Relaxed structures: Pnma TiB(001) on P42/mnm RuO2(110)

2 cells of TiB(001) on 2 of RuO2(110), with [100] along [001]; the film is strained by +3.7% and +2.0% in the plane and −0.9% along its normal. The learned potential PET-MAD placed the film on the substrate, for up to three pairs of terminations. DFT then relaxed up to 6 Å on each side of the interface, with the rest of the substrate held and the rest of the film rigid, and the same atoms of each slab alone.

The interface (24 B, 32 O, 16 Ru and 24 Ti atoms), relaxed in r2SCAN+rVV10:
96
Lattice="6.2205 0 0 0 6.3195 0 0 0 38.4" pbc="T T F"
O 3.106 0.005 6.636
O 6.216 0.005 6.636
Ru 1.553 0.001 7.728
Ru 4.663 0.001 7.728
O 1.556 1.961 7.76
O 4.666 1.961 7.76
O 1.558 4.363 7.759
O 4.668 4.363 7.759
Ru 0.002 3.162 7.904
Ru 3.112 3.162 7.904
O 0.002 0.001 9.018
O 3.112 0.001 9.018
O 3.109 3.159 9.774
O 6.219 3.159 9.774
Ru 0.001 0.002 10.958
Ru 3.112 0.002 10.958
O 1.556 1.221 10.973
O 4.667 1.221 10.973
Ru 1.555 3.16 10.988
Ru 4.665 3.16 10.988
O 1.557 5.1 10.974
O 4.667 5.1 10.974
O 0 3.16 12.207
O 3.11 3.16 12.207
O 0 0 12.908
O 3.11 0 12.908
O 1.553 1.922 14.113
O 4.661 1.927 14.13
Ru 0.002 3.159 14.101
Ru 3.103 3.159 14.092
O 1.552 4.397 14.114
O 4.661 4.391 14.131
Ru 1.552 -0.001 14.176
Ru 4.667 -0.001 14.184
O 3.094 -0.001 15.391
O 0.013 6.318 15.398
O 0.011 3.16 16.015
O 3.065 3.159 16.012
Ru 4.61 3.159 17.132
Ru 1.552 3.159 17.214
O 4.638 1.204 17.344
O 4.638 5.115 17.344
O 1.548 1.263 17.437
O 1.548 5.056 17.436
Ru 0.016 0 17.534
Ru 3.064 0 17.559
O 6.156 3.16 18.457
O 3.226 3.159 18.789
Ti 4.658 1.569 19.253
Ti 4.658 4.749 19.253
B 0.098 -0.001 19.702
B 0.142 3.159 19.842
Ti 2.28 6.319 20.418
Ti 2.325 3.159 20.474
B 0.475 1.554 20.595
B 0.475 4.765 20.595
Ti 5.359 -0.001 21.723
B 3.534 1.574 21.742
B 3.534 4.744 21.742
Ti 5.342 3.159 21.759
B 3.161 6.319 22.627
B 3.167 3.159 22.666
Ti 1.375 1.578 22.792
Ti 1.375 4.74 22.792
Ti 4.466 1.575 23.932
Ti 4.466 4.743 23.932
B 0.061 0 24.025
B 0.064 3.159 24.028
B 0.425 1.58 24.939
B 0.425 4.74 24.939
Ti 2.24 3.159 25.032
Ti 2.24 6.318 25.032
Ti 5.353 3.158 26.193
Ti 5.353 6.318 26.193
B 3.535 1.58 26.285
B 3.535 4.74 26.285
B 3.174 0.002 27.186
B 3.174 3.161 27.186
Ti 1.354 1.581 27.282
Ti 1.354 4.741 27.282
Ti 4.461 1.58 28.446
Ti 4.461 4.739 28.446
B 0.045 0.001 28.543
B 0.045 3.161 28.543
Ti 2.202 0 29.491
B 0.415 1.581 29.463
Ti 2.202 3.16 29.491
B 0.415 4.741 29.463
Ti 5.333 3.159 30.701
Ti 5.333 6.319 30.701
B 3.563 1.582 30.868
B 3.563 4.742 30.868
B 3.088 0.001 31.523
B 3.088 3.161 31.523
Ti 1.512 1.582 31.779
Ti 1.512 4.742 31.779

The strained slab of Pnma TiB(001) alone (24 B and 24 Ti atoms), relaxed in r2SCAN+rVV10:
48
Lattice="6.2205 0 0 0 6.3195 0 0 0 25.6" pbc="T T F"
Ti 4.578 1.576 6.59
Ti 4.578 4.736 6.59
B 6.112 3.156 6.917
B 6.112 6.316 6.917
B 0.36 1.576 7.628
B 0.36 4.736 7.628
Ti 2.165 3.156 7.698
Ti 2.165 6.316 7.698
B 3.49 1.576 8.911
B 3.49 4.736 8.911
Ti 5.281 3.156 8.953
Ti 5.281 6.316 8.953
B 3.11 3.156 9.84
B 3.11 6.316 9.84
Ti 1.313 1.576 9.942
Ti 1.313 4.736 9.942
Ti 4.41 1.576 11.118
Ti 4.41 4.736 11.118
B 0.013 3.156 11.225
B 0.013 6.316 11.225
B 0.377 1.577 12.127
B 0.377 4.737 12.127
Ti 2.192 3.155 12.22
Ti 2.192 6.315 12.22
Ti 5.304 3.155 13.381
Ti 5.304 6.315 13.381
B 3.487 1.577 13.473
B 3.487 4.737 13.473
B 3.126 3.158 14.374
B 3.126 6.318 14.374
Ti 1.306 1.578 14.47
Ti 1.306 4.737 14.47
Ti 4.413 1.576 15.635
Ti 4.413 4.736 15.635
B 6.218 3.158 15.731
B 6.218 6.318 15.731
B 0.367 1.578 16.651
Ti 2.154 3.157 16.679
B 0.367 4.738 16.651
Ti 2.154 6.316 16.679
Ti 5.285 3.156 17.889
Ti 5.285 6.316 17.889
B 3.514 1.579 18.056
B 3.514 4.739 18.056
B 3.04 3.158 18.711
B 3.04 6.317 18.711
Ti 1.464 1.579 18.967
Ti 1.464 4.739 18.967

The interface (24 B, 32 O, 16 Ru and 24 Ti atoms), relaxed in r2SCAN+rVV10:
96
Lattice="6.2205 0 0 0 6.3195 0 0 0 38.4" pbc="T T F"
O 3.106 0.005 6.758
O 6.216 0.005 6.758
Ru 1.553 0.001 7.85
Ru 4.663 0.001 7.85
O 1.556 1.961 7.882
O 4.666 1.961 7.882
O 1.558 4.363 7.881
O 4.668 4.363 7.881
Ru 0.002 3.162 8.026
Ru 3.112 3.162 8.026
O 0.002 0.001 9.14
O 3.112 0.001 9.14
O 3.109 3.159 9.895
O 6.219 3.159 9.895
Ru 0.001 0.002 11.079
Ru 3.112 0.002 11.079
O 1.556 1.221 11.094
O 4.667 1.221 11.094
Ru 1.555 3.16 11.109
Ru 4.665 3.16 11.109
O 1.557 5.1 11.095
O 4.667 5.1 11.095
O 0 3.16 12.329
O 3.11 3.16 12.329
O 0 0 13.03
O 3.11 0 13.03
O 1.553 1.917 14.224
Ru 0.007 3.159 14.193
Ru 3.107 3.159 14.213
O 1.553 4.401 14.225
O 4.667 1.924 14.251
O 4.667 4.394 14.252
Ru 1.552 6.319 14.319
Ru 4.662 6.319 14.317
O 3.074 6.318 15.537
O 0.033 6.318 15.601
O 0.045 3.157 16.099
O 3.039 3.158 16.114
Ru 4.719 3.157 17.16
Ru 1.52 3.157 17.343
O 4.662 1.212 17.375
O 4.662 5.103 17.375
Ru 3.089 6.317 17.651
Ru 6.201 6.317 17.727
O 1.518 1.26 17.857
O 1.518 5.055 17.857
O 3.174 3.158 18.506
O 0.069 3.157 19.144
Ti 4.617 1.559 19.293
Ti 4.617 4.754 19.293
B 3.105 6.317 19.715
Ti 1.448 1.47 19.919
B 3.032 3.157 19.866
Ti 1.448 4.844 19.918
B 6.009 6.316 20.53
B 5.987 3.157 20.633
B 5.736 1.566 21.43
B 5.736 4.748 21.43
Ti 3.878 6.316 21.647
Ti 3.928 3.157 21.692
Ti 0.901 3.157 22.651
Ti 0.888 6.316 22.651
B 2.669 1.572 22.927
B 2.669 4.741 22.927
Ti 4.872 1.585 23.802
B 2.994 3.156 23.804
Ti 4.872 4.729 23.802
B 2.995 6.316 23.792
Ti 1.705 1.576 24.993
Ti 1.705 4.736 24.993
B 6.109 3.158 25.085
B 6.109 6.318 25.085
B 5.745 1.578 25.997
B 5.745 4.738 25.997
Ti 3.929 3.155 26.088
Ti 3.929 6.315 26.088
Ti 0.801 3.156 27.229
Ti 0.801 6.316 27.229
B 2.636 1.577 27.322
B 2.636 4.737 27.322
B 2.988 3.157 28.234
B 2.988 6.317 28.234
Ti 4.784 1.576 28.365
Ti 4.784 4.736 28.365
Ti 1.672 1.576 29.442
Ti 1.672 4.736 29.442
B 6.068 3.158 29.627
B 6.068 6.318 29.627
B 5.739 1.578 30.484
B 5.739 4.738 30.484
Ti 3.884 3.158 30.713
Ti 3.884 6.318 30.713
B 2.469 1.576 31.524
B 2.469 4.736 31.524
Ti 0.93 3.158 31.682
Ti 0.93 6.318 31.682

The strained slab of Pnma TiB(001) alone (24 B and 24 Ti atoms), relaxed in r2SCAN+rVV10:
48
Lattice="6.2205 0 0 0 6.3195 0 0 0 25.6" pbc="T T F"
Ti 4.617 1.572 6.644
Ti 4.617 4.732 6.644
B 3.097 3.152 6.844
B 3.097 6.311 6.844
Ti 1.657 1.572 7.605
Ti 1.657 4.731 7.605
B 6.014 3.152 7.857
B 6.014 6.311 7.857
B 5.67 1.572 8.7
B 5.67 4.732 8.7
Ti 3.863 3.152 8.894
Ti 3.863 6.311 8.894
Ti 0.753 3.152 9.976
Ti 0.753 6.311 9.976
B 2.541 1.572 10.094
B 2.541 4.731 10.094
B 2.893 3.151 11.03
B 2.893 6.311 11.03
Ti 4.735 1.572 11.088
Ti 4.735 4.732 11.088
Ti 1.613 1.571 12.251
B 6.016 3.153 12.343
Ti 1.613 4.731 12.251
B 6.016 6.313 12.343
B 5.652 1.573 13.255
Ti 3.836 3.15 13.345
B 5.652 4.733 13.255
Ti 3.836 6.31 13.345
Ti 0.709 3.151 14.487
Ti 0.709 6.311 14.487
B 2.544 1.572 14.579
B 2.544 4.732 14.579
B 2.895 3.152 15.492
B 2.895 6.312 15.492
Ti 4.691 1.571 15.623
Ti 4.691 4.731 15.623
Ti 1.58 1.571 16.7
Ti 1.58 4.731 16.7
B 5.976 3.153 16.884
B 5.976 6.313 16.884
B 5.646 1.573 17.741
B 5.646 4.733 17.741
Ti 3.791 3.153 17.97
Ti 3.791 6.313 17.97
B 2.376 1.571 18.782
B 2.376 4.731 18.782
Ti 0.837 3.153 18.939
Ti 0.837 6.313 18.939
